Relaxed structures from a DFT study of interstitial He at the antiphase boundary on (110) in InP (F-43m)

They can include metastable forms and reference structures, such as a clean host or a free molecule. Learned potentials proposed many of the starting structures, and made any amorphous part.

A guest at one site (HeIn96P96), relaxed in r2SCAN:
193
Lattice="0 11.8138 0 -12.5304 0 0 0 0 33.4291" pbc="T T T"
P -12.529 4.761 1.002
P -8.352 4.761 1.002
P -4.175 4.76 1.004
P -12.528 10.668 1.005
P -8.352 10.668 1.005
P -4.175 10.668 1.003
In -10.44 3.286 1.077
In -6.264 3.286 1.081
In -2.086 3.286 1.081
In -10.44 9.192 1.081
In -6.263 9.193 1.08
In -2.087 9.194 1.08
In -12.529 0.336 3.08
In -8.353 0.336 3.081
In -4.175 0.336 3.079
In -12.529 6.243 3.078
In -8.352 6.242 3.079
In -4.175 6.243 3.079
P -10.441 1.81 3.174
P -6.264 1.809 3.177
P -2.087 1.809 3.177
P -10.441 7.716 3.177
P -6.264 7.717 3.176
P -2.087 7.717 3.176
P -8.353 4.77 5.154
P -4.176 4.77 5.155
P 0 4.77 5.154
P -8.353 10.677 5.155
P -4.176 10.677 5.154
P 0.001 10.677 5.155
In -10.442 3.305 5.268
In -6.265 3.304 5.27
In -2.088 3.304 5.27
In -10.441 9.211 5.27
In -6.265 9.211 5.27
In -2.088 9.211 5.27
In -8.354 0.189 7.335
In -4.177 0.189 7.335
In 0 0.189 7.335
In -8.354 6.095 7.335
In -4.177 6.095 7.335
In 0 6.095 7.334
P -10.442 1.726 7.353
P -6.265 1.726 7.355
P -2.089 1.726 7.355
P -10.442 7.633 7.355
P -6.265 7.633 7.355
P -2.089 7.633 7.355
P -10.443 2.704 9.344
P -6.266 2.704 9.347
P -2.09 2.704 9.347
P -10.443 8.611 9.347
P -6.266 8.611 9.346
P -2.09 8.611 9.346
In -8.355 4.241 9.366
In -4.178 4.241 9.367
In -0.001 4.241 9.366
In -8.355 10.148 9.367
In -4.178 10.148 9.366
In -0.002 10.148 9.367
In -10.444 1.125 11.427
In -6.267 1.125 11.432
In -2.09 1.125 11.432
In -10.444 7.033 11.432
In -6.267 7.033 11.431
In -2.091 7.033 11.431
P -8.355 5.567 11.546
P -4.179 5.566 11.547
P -0.002 5.567 11.546
P -8.356 11.473 11.547
P -4.179 11.474 11.547
P -0.002 11.473 11.547
P -10.445 2.622 13.518
P -6.268 2.62 13.525
P -2.091 2.62 13.525
P -10.445 8.528 13.526
P -6.267 8.527 13.525
P -2.092 8.528 13.525
In -8.356 4.095 13.621
In -4.179 4.094 13.623
In -0.003 4.095 13.621
In -8.356 10.001 13.623
In -4.179 10.002 13.623
In -0.003 10.001 13.623
In -10.445 1.143 15.611
In -6.269 1.145 15.622
In -2.091 1.145 15.622
In -10.445 7.051 15.621
In -6.267 7.051 15.621
In -2.092 7.051 15.62
P -8.356 5.577 15.698
P -4.18 5.575 15.7
P -0.003 5.577 15.697
P -8.356 11.483 15.699
P -4.18 11.485 15.699
P -0.003 11.483 15.699
P -10.445 2.626 17.696
P -6.268 2.623 17.713
P -2.091 2.623 17.713
P -10.445 8.529 17.711
P -6.266 8.53 17.71
P -2.094 8.53 17.71
In -8.356 4.099 17.788
In -4.18 4.099 17.792
In -0.004 4.099 17.788
In -8.355 10.002 17.789
In -4.18 10.008 17.789
In -0.004 10.002 17.789
In -10.445 1.13 19.757
In -6.27 1.139 19.788
In -2.089 1.139 19.788
In -10.445 7.053 19.791
In -6.265 7.054 19.789
In -2.094 7.053 19.789
P -8.354 5.581 19.882
P -4.179 5.574 19.89
P -0.005 5.581 19.882
P -8.356 11.476 19.886
P -4.18 11.482 19.887
P -0.003 11.476 19.886
P -10.444 2.638 21.803
P -6.27 2.606 21.867
P -2.087 2.606 21.867
P -10.444 8.524 21.868
P -6.268 8.524 21.867
P -2.089 8.524 21.867
In -8.346 4.089 21.975
In -4.179 4.066 21.977
In -0.012 4.088 21.975
In -8.357 9.993 21.993
In -4.179 9.988 21.983
In -0.001 9.993 21.993
In -10.443 1.348 23.977
In -10.443 7.193 24.044
In -6.256 7.184 24.038
In -2.1 7.184 24.038
In -6.271 1.283 24.052
In -2.085 1.283 24.052
P -4.178 5.638 24.061
P -8.352 5.659 24.066
P -0.003 5.659 24.066
P -12.527 11.564 24.083
P -8.359 11.564 24.083
P -4.178 11.566 24.069
In -6.268 3.142 26.081
In -2.085 3.141 26.081
In -10.442 3.166 26.064
P -8.347 4.692 26.064
P -4.177 4.675 26.06
P -0.006 4.692 26.064
In -10.441 9.032 26.088
In -6.234 9.025 26.075
In -2.119 9.025 26.074
P -8.31 10.551 26.066
P -4.176 10.59 26.061
P -0.042 10.551 26.065
He -10.441 0.162 26.197
In -8.335 0.343 28.163
In -0.016 0.344 28.163
In -4.175 0.351 28.15
In -4.175 6.249 28.151
In -8.346 6.262 28.152
In -0.004 6.262 28.152
P -10.441 1.824 28.262
P -6.259 1.822 28.267
P -2.092 1.822 28.266
P -10.441 7.719 28.273
P -6.257 7.724 28.268
P -2.094 7.724 28.268
P -8.35 4.765 30.245
P -4.175 4.762 30.248
P 0 4.765 30.245
P -4.175 10.673 30.246
In -10.44 3.293 30.334
In -6.263 3.29 30.345
In -2.086 3.29 30.345
In -10.44 9.196 30.344
In -6.259 9.195 30.344
In -2.09 9.195 30.344
P -8.349 10.667 30.255
P 0 10.667 30.255
In -12.527 0.334 32.346
In -8.353 0.334 32.346
In -4.175 0.334 32.342
In -12.529 6.24 32.341
In -8.351 6.24 32.341
In -4.175 6.239 32.343
P -10.44 1.811 32.413
P -6.264 1.808 32.421
P -2.086 1.808 32.421
P -10.44 7.714 32.42
P -6.262 7.714 32.42
P -2.087 7.714 32.42

A guest at one site (HeIn96P96), relaxed in r2SCAN:
193
Lattice="0 11.8138 0 -12.5304 0 0 0 0 33.4291" pbc="T T T"
P -8.351 4.762 1.001
P -4.177 4.762 1.001
P 0.001 4.794 1.041
P -8.348 10.66 1.005
P -4.181 10.66 1.005
P 0.001 10.665 1.002
In -10.439 3.287 1.08
In -6.264 3.285 1.077
In -2.089 3.287 1.08
In -10.44 9.191 1.08
In -6.265 9.181 1.083
In -2.089 9.191 1.08
In -8.352 0.336 3.077
In -4.177 0.336 3.077
In 0.001 0.337 3.077
In -8.354 6.242 3.08
In -4.175 6.242 3.08
In 0.001 6.264 3.109
P -10.441 1.81 3.176
P -6.265 1.811 3.174
P -2.088 1.81 3.176
P -10.436 7.725 3.183
P -6.264 7.712 3.181
P -2.093 7.725 3.183
P -8.354 4.771 5.156
P -4.176 4.771 5.156
P 0 4.772 5.167
P -8.35 10.683 5.157
P -4.179 10.683 5.157
P 0.001 10.681 5.155
In -10.442 3.305 5.271
In -6.265 3.306 5.269
In -2.088 3.305 5.271
In -10.438 9.219 5.275
In -6.265 9.213 5.271
In -2.091 9.219 5.275
In -8.352 0.193 7.338
In -4.178 0.193 7.338
In 0 0.191 7.337
In -8.355 6.098 7.336
In -4.176 6.098 7.336
In 0 6.1 7.345
P -10.442 1.728 7.357
P -6.265 1.731 7.357
P -2.089 1.728 7.357
P -10.442 7.637 7.357
P -6.265 7.635 7.356
P -2.089 7.637 7.357
P -10.443 2.706 9.348
P -6.266 2.708 9.348
P -2.089 2.706 9.348
P -10.442 8.614 9.349
P -6.266 8.612 9.348
P -2.09 8.614 9.349
In -8.355 4.244 9.367
In -4.177 4.244 9.367
In -0.001 4.244 9.372
In -8.354 10.151 9.368
In -4.178 10.151 9.368
In -0.001 10.15 9.368
In -10.443 1.127 11.433
In -6.266 1.128 11.432
In -2.09 1.127 11.433
In -10.443 7.035 11.433
In -6.266 7.034 11.433
In -2.089 7.034 11.433
P -8.355 5.569 11.548
P -4.178 5.569 11.548
P -8.354 11.475 11.548
P -4.178 11.476 11.548
P -0.001 11.475 11.548
P -0.001 5.569 11.552
P -10.443 2.622 13.527
P -6.266 2.622 13.527
P -2.09 2.622 13.526
P -10.443 8.529 13.527
P -6.266 8.529 13.526
P -2.09 8.529 13.527
In -8.355 4.096 13.624
In -4.178 4.096 13.623
In -0.001 4.095 13.626
In -8.354 10.003 13.624
In -4.178 10.003 13.623
In -0.001 10.003 13.624
In -10.443 1.145 15.622
In -6.266 1.145 15.622
In -2.09 1.145 15.622
In -10.443 7.052 15.622
In -6.266 7.052 15.622
In -2.09 7.052 15.622
P -8.355 5.577 15.7
P -4.178 5.577 15.7
P -0.001 5.578 15.701
P -8.355 11.484 15.7
P -4.178 11.484 15.7
P -0.001 11.484 15.7
P -10.443 2.623 17.712
P -6.266 2.624 17.712
P -2.09 2.623 17.712
P -10.443 8.531 17.712
P -6.266 8.53 17.712
P -2.09 8.531 17.712
In -8.355 4.098 17.79
In -4.178 4.098 17.79
In -0.001 4.098 17.79
In -8.355 10.005 17.79
In -4.178 10.005 17.79
In -0.001 10.005 17.79
In -10.443 1.141 19.788
In -6.266 1.142 19.788
In -2.09 1.141 19.788
In -10.443 7.048 19.788
In -6.267 7.048 19.788
In -2.09 7.049 19.788
P -8.355 5.575 19.886
P -4.178 5.575 19.885
P -0.001 5.575 19.885
P -8.355 11.481 19.886
P -4.178 11.481 19.886
P -0.001 11.481 19.886
P -10.443 2.613 21.863
P -6.267 2.614 21.864
P -2.09 2.613 21.863
P -10.443 8.52 21.864
P -6.266 8.52 21.864
P -2.09 8.52 21.864
In -8.355 4.079 21.979
In -4.178 4.079 21.979
In -0.001 4.079 21.977
In -8.354 9.986 21.979
In -4.179 9.986 21.979
In -0.001 9.985 21.979
In -10.444 1.287 24.043
In -6.267 1.289 24.044
In -2.089 1.287 24.043
In -10.443 7.195 24.044
In -6.267 7.193 24.044
In -2.09 7.194 24.044
P -8.355 5.656 24.065
P -4.178 5.656 24.065
P -0.001 5.657 24.06
P -8.354 11.565 24.063
P -4.179 11.565 24.063
P -0.001 11.563 24.064
In -10.444 3.141 26.074
In -6.266 3.141 26.078
In -2.088 3.141 26.074
P -8.355 4.678 26.056
P -4.177 4.677 26.056
P -0.001 4.681 26.052
In -6.266 9.048 26.075
In -10.441 9.051 26.074
In -2.091 9.051 26.074
P -8.353 10.587 26.055
P -4.179 10.587 26.055
P -0.001 10.586 26.056
In -8.352 0.347 28.143
In -4.18 0.347 28.143
In -0.001 0.347 28.143
In -8.355 6.256 28.14
In -4.177 6.255 28.14
In -0.001 6.269 28.128
P -10.441 1.812 28.252
P -6.266 1.816 28.259
P -2.091 1.812 28.252
P -10.44 7.727 28.254
P -6.266 7.719 28.253
P -2.093 7.727 28.254
P -8.35 4.764 30.237
P -4.18 4.764 30.237
P 0 4.778 30.21
P -8.349 10.662 30.235
P -4.182 10.662 30.235
P 0 10.664 30.236
In -10.432 3.284 30.326
In -6.265 3.286 30.337
In -2.098 3.284 30.326
In -10.44 9.194 30.334
In -6.265 9.184 30.332
In -2.091 9.194 30.334
In -8.336 0.312 32.338
In -4.194 0.313 32.338
In 0 0.321 32.336
In -8.354 6.237 32.337
In -4.176 6.237 32.337
In 0 6.248 32.338
P -10.41 1.783 32.412
P -6.265 1.806 32.415
P -2.12 1.783 32.412
He 0 3.29 32.365
P -10.439 7.717 32.414
P -6.265 7.711 32.415
P -2.091 7.717 32.414

A guest at one site (HeIn96P96), relaxed in r2SCAN:
193
Lattice="0 11.8138 0 -12.5304 0 0 0 0 33.4291" pbc="T T T"
P -8.354 4.758 0.997
P -4.177 4.761 1
P 0 4.76 1
P -8.354 10.642 1.04
P -4.178 10.669 1.001
P 0.001 10.669 1.001
In -10.443 3.281 1.072
In -6.264 3.281 1.072
In -2.088 3.285 1.075
In -10.452 9.18 1.084
In -6.255 9.18 1.084
In -2.088 9.198 1.082
In -8.354 0.339 3.095
In -4.178 0.336 3.078
In 0.001 0.336 3.078
In -8.354 6.236 3.074
In -4.174 6.238 3.08
In -0.003 6.237 3.08
P -10.443 1.811 3.175
P -6.265 1.811 3.175
P -2.089 1.809 3.173
P -10.444 7.708 3.18
P -6.264 7.708 3.18
P -2.089 7.715 3.175
P -8.354 4.769 5.154
P -4.176 4.767 5.156
P -0.002 4.767 5.156
P -8.354 10.674 5.163
P -4.177 10.677 5.153
P 0 10.677 5.153
In -10.443 3.304 5.27
In -6.265 3.304 5.27
In -2.089 3.3 5.269
In -10.444 9.209 5.27
In -6.264 9.209 5.27
In -2.089 9.21 5.269
In -8.354 0.189 7.34
In -4.178 0.187 7.335
In 0 0.187 7.335
In -8.354 6.095 7.334
In -4.177 6.095 7.335
In -0.001 6.095 7.335
P -10.442 1.726 7.355
P -6.266 1.726 7.355
P -2.089 1.723 7.355
P -10.443 7.632 7.355
P -6.265 7.632 7.355
P -2.089 7.633 7.355
P -10.443 2.704 9.347
P -6.265 2.704 9.347
P -2.089 2.703 9.346
P -10.443 8.61 9.347
P -6.266 8.61 9.347
P -2.089 8.61 9.346
In -8.354 4.241 9.366
In -4.177 4.241 9.367
In -0.001 4.241 9.367
In -8.354 10.147 9.369
In -4.178 10.147 9.367
In 0 10.147 9.367
In -10.442 1.126 11.432
In -6.266 1.126 11.431
In -2.089 1.125 11.431
In -10.443 7.032 11.432
In -6.266 7.032 11.432
In -2.089 7.033 11.431
P -8.354 5.566 11.547
P -4.177 5.566 11.547
P -0.001 5.566 11.547
P -8.354 11.474 11.548
P -4.177 11.474 11.547
P 0 11.474 11.547
P -10.442 2.621 13.525
P -6.265 2.621 13.525
P -2.089 2.621 13.525
P -10.442 8.528 13.525
P -6.265 8.528 13.525
P -2.089 8.528 13.525
In -8.354 4.095 13.622
In -4.177 4.095 13.622
In -0.001 4.095 13.622
In -8.354 10.001 13.623
In -4.177 10.002 13.622
In 0 10.002 13.622
In -10.442 1.145 15.621
In -6.265 1.145 15.621
In -2.089 1.145 15.621
In -10.442 7.052 15.621
In -6.265 7.052 15.621
In -2.089 7.052 15.621
P -8.354 5.577 15.698
P -4.177 5.577 15.698
P 0 5.577 15.698
P -8.354 11.484 15.698
P -4.177 11.484 15.698
P 0 11.484 15.698
P -10.442 2.624 17.71
P -6.265 2.624 17.71
P -2.089 2.623 17.711
P -10.442 8.53 17.711
P -6.265 8.53 17.711
P -2.088 8.531 17.711
In -8.354 4.099 17.789
In -4.177 4.098 17.788
In 0 4.098 17.788
In -8.354 10.005 17.787
In -4.177 10.005 17.788
In 0 10.005 17.788
In -10.442 1.142 19.786
In -6.265 1.142 19.786
In -2.088 1.141 19.787
In -10.442 7.048 19.787
In -6.265 7.048 19.787
In -2.088 7.049 19.787
P -8.354 5.575 19.885
P -4.176 5.575 19.884
P 0 5.575 19.884
P -8.354 11.482 19.881
P -4.177 11.481 19.884
P 0 11.481 19.884
P -10.442 2.614 21.861
P -6.265 2.614 21.861
P -2.088 2.612 21.863
P -10.442 8.52 21.863
P -6.265 8.52 21.863
P -2.088 8.521 21.863
In -8.353 4.08 21.979
In -4.176 4.078 21.977
In 0 4.078 21.977
In -8.353 9.985 21.972
In -4.177 9.987 21.978
In 0 9.987 21.978
In -10.441 1.29 24.042
In -6.265 1.29 24.042
In -2.088 1.289 24.045
In -10.443 7.19 24.04
In -6.263 7.19 24.04
In -2.088 7.196 24.043
P -8.353 5.655 24.066
P -4.174 5.656 24.062
P -0.002 5.656 24.062
P -8.353 11.564 24.054
P -4.177 11.566 24.063
P 0.001 11.566 24.063
P -8.353 10.567 26.033
In -10.443 3.141 26.078
In -6.263 3.141 26.078
In -2.088 3.142 26.079
P -8.353 4.679 26.059
P -4.176 4.68 26.054
P 0 4.68 26.054
In -10.451 9.041 26.073
In -6.255 9.041 26.073
In -2.088 9.054 26.072
P -4.176 10.589 26.055
P 0 10.589 26.055
In -8.353 0.324 28.103
In -12.527 0.353 28.142
In -4.178 0.353 28.142
In -8.353 6.257 28.148
In -4.172 6.268 28.132
In -0.003 6.268 28.133
P -10.445 1.82 28.257
P -6.261 1.82 28.257
P -2.088 1.817 28.259
P -10.441 7.725 28.258
P -6.265 7.725 28.258
P -2.088 7.736 28.255
P -8.353 4.764 30.24
P -4.149 4.789 30.239
P -0.026 4.789 30.24
P -12.527 10.673 30.239
P -8.353 10.669 30.244
P -4.179 10.673 30.239
He -8.353 1.804 30.284
In -10.487 3.322 30.335
In -6.219 3.321 30.335
In -2.088 3.282 30.338
In -10.438 9.196 30.336
In -6.268 9.196 30.336
In -2.088 9.204 30.336
In -12.526 0.335 32.339
In -4.181 0.335 32.339
In -8.353 6.238 32.334
In -4.172 6.25 32.347
In -0.004 6.25 32.347
In -8.353 0.291 32.392
P -10.439 1.806 32.412
P -6.268 1.806 32.412
P -2.088 1.805 32.415
P -10.441 7.715 32.415
P -6.265 7.715 32.415
P -2.088 7.727 32.418
